Relaxed point defects in CaB2C4 (Amm2)

Each is one defect in a periodic cell, named by the atoms that it adds and removes. Nearby atoms may have rearranged, and its site needn't be the most stable one. Unless it was free, the lattice is the bulk crystal's, which may come from another functional.

C in place of one Ca atom (B24C49Ca11, charge -1, atomic moments summing to 0.5 μB), loosely relaxed in r2SCAN+rVV10:
84
Lattice="-4.3672 0 9.1138 -4.3672 7.9189 -4.5569 -4.3672 -7.9189 -4.5569" pbc="T T T"
C -6.5 -0.014 -6.162
C -6.561 -2.706 -6.076
C -6.504 2.679 -6.07
B -6.543 -1.34 -5.362
B -6.516 1.312 -5.358
C -6.638 -3.954 -5.346
C -6.565 3.939 -5.335
Ca -8.722 -0.023 -4.593
Ca -4.36 -0.022 -4.517
C -5.278 -6.123 -3.865
C -6.72 -3.95 -3.89
C -6.586 3.927 -3.871
C -6.563 -1.279 -3.8
C -6.542 1.237 -3.794
B -6.593 -5.249 -3.079
B -6.612 -2.635 -3.073
C -6.538 -0.022 -3.059
B -6.547 2.599 -3.075
B -6.618 5.247 -3.067
C -10.851 -0.026 -3.048
Ca -4.338 -4.144 -2.374
Ca -4.391 4.061 -2.311
Ca -8.767 -3.978 -2.168
Ca -8.745 3.909 -2.215
C -10.82 -0.02 -1.604
C -6.507 -0.024 -1.597
C -2.116 -0.021 -1.585
C -6.574 -5.244 -1.524
C -6.541 -2.725 -1.518
C -2.194 -2.712 -1.509
C -6.528 2.672 -1.513
C -2.25 2.693 -1.515
C -6.586 5.185 -1.507
B -6.571 -6.62 -0.804
C -6.558 -3.981 -0.778
B -6.497 -1.358 -0.8
B -10.904 -1.336 -0.79
B -2.12 -1.347 -0.783
B -10.866 1.298 -0.789
B -6.514 1.308 -0.796
B -2.077 1.33 -0.835
C -6.547 3.925 -0.766
B -6.582 6.541 -0.777
Ca -8.682 -0.052 0.04
Ca -4.33 0.029 -0.006
C -6.568 -3.984 0.683
C -6.549 3.93 0.694
C -6.517 -6.681 0.752
C -10.849 -1.275 0.762
C -6.49 -1.286 0.76
C -2.233 -1.316 0.776
C -2.134 1.149 0.799
C -10.778 1.239 0.765
C -6.503 1.237 0.766
C -6.518 6.623 0.771
B -6.547 -5.318 1.478
B -6.549 -2.65 1.482
B -10.879 -2.627 1.474
C -2.214 -0.13 1.544
C -10.853 -0.014 1.487
C -6.496 -0.026 1.505
B -10.802 2.593 1.475
B -6.55 2.599 1.49
B -6.535 5.266 1.491
Ca -8.736 -4.064 2.429
Ca -8.723 4.01 2.374
C -6.525 -5.252 3.043
C -6.552 -2.723 3.043
C -2.243 -0.054 2.976
C -6.518 -0.024 2.966
C -6.561 2.673 3.052
C -6.54 5.206 3.053
C -6.529 -3.987 3.783
B -6.541 -1.354 3.763
B -6.54 1.308 3.767
C -6.559 3.943 3.789
Ca -4.358 -0.04 4.731
C -6.492 -3.983 5.241
C -6.555 3.946 5.246
C -6.569 -1.284 5.328
C -6.563 1.245 5.331
B -6.55 -2.649 6.044
B -6.591 2.615 6.037
C -6.565 -0.019 6.074

C in place of one Ca atom (B24C49Ca11, charge -3, atomic moments summing to 0.5 μB), loosely relaxed in r2SCAN+rVV10:
84
Lattice="-4.3672 0 9.1138 -4.3672 7.9189 -4.5569 -4.3672 -7.9189 -4.5569" pbc="T T T"
C -6.47 -0.014 -6.16
C -6.64 -2.703 -6.08
C -6.496 2.682 -6.074
B -6.542 -1.341 -5.36
B -6.5 1.314 -5.359
C -6.784 -3.951 -5.347
C -6.577 3.944 -5.343
Ca -8.714 -0.01 -4.597
Ca -4.334 -0.029 -4.477
C -5.269 -6.075 -4.02
C -6.723 -3.941 -3.888
C -6.63 3.941 -3.877
C -6.548 -1.27 -3.797
C -6.545 1.246 -3.796
B -6.544 -5.303 -3.087
B -6.571 -2.642 -3.081
C -6.533 -0.014 -3.057
B -6.593 2.611 -3.079
B -6.654 5.276 -3.081
C -10.837 -0.028 -3.043
Ca -4.378 -4.191 -2.427
Ca -4.447 4.09 -2.336
Ca -8.698 -4.033 -2.188
C -10.8 -0.024 -1.596
C -6.508 -0.016 -1.594
C -2.046 -0.01 -1.589
C -6.521 -5.246 -1.503
C -6.491 -2.721 -1.516
C -2.182 -2.708 -1.515
C -6.582 2.681 -1.518
C -2.46 2.698 -1.52
C -6.624 5.198 -1.515
B -6.552 -6.611 -0.795
C -6.512 -3.991 -0.774
B -6.463 -1.361 -0.799
B -10.876 -1.342 -0.787
B -2.105 -1.334 -0.79
B -10.819 1.295 -0.785
B -6.543 1.314 -0.798
B -2.021 1.354 -0.782
C -6.585 3.934 -0.773
B -6.572 6.554 -0.786
Ca -4.293 0.144 -0.093
Ca -8.657 -0.102 0.072
C -6.575 -3.988 0.689
C -6.549 3.932 0.687
C -6.517 -6.682 0.764
C -10.843 -1.277 0.762
C -6.467 -1.287 0.765
C -2.225 -1.284 0.771
C -10.747 1.235 0.765
C -6.503 1.238 0.759
C -2.266 1.203 0.78
C -6.5 6.627 0.767
B -6.55 -5.315 1.486
B -6.596 -2.658 1.486
B -10.901 -2.637 1.476
C -2.22 -0.077 1.526
C -10.826 -0.018 1.488
C -6.471 -0.029 1.504
B -10.784 2.591 1.475
B -6.537 2.601 1.483
B -6.504 5.265 1.486
Ca -4.408 -3.965 2.323
Ca -8.705 3.997 2.374
Ca -8.856 -4.399 2.788
C -6.48 -5.254 3.047
C -6.589 -2.728 3.044
C -6.501 -0.025 2.966
C -2.223 -0.038 2.969
C -6.539 2.674 3.041
C -6.5 5.203 3.046
C -6.515 -3.988 3.783
B -6.541 -1.359 3.766
B -6.516 1.311 3.77
C -6.537 3.939 3.783
Ca -4.351 -0.037 4.699
C -6.477 -3.987 5.241
C -6.604 3.943 5.24
C -6.544 -1.286 5.328
C -6.534 1.252 5.327
B -6.534 -2.651 6.04
B -6.684 2.619 6.042
C -6.518 -0.02 6.089
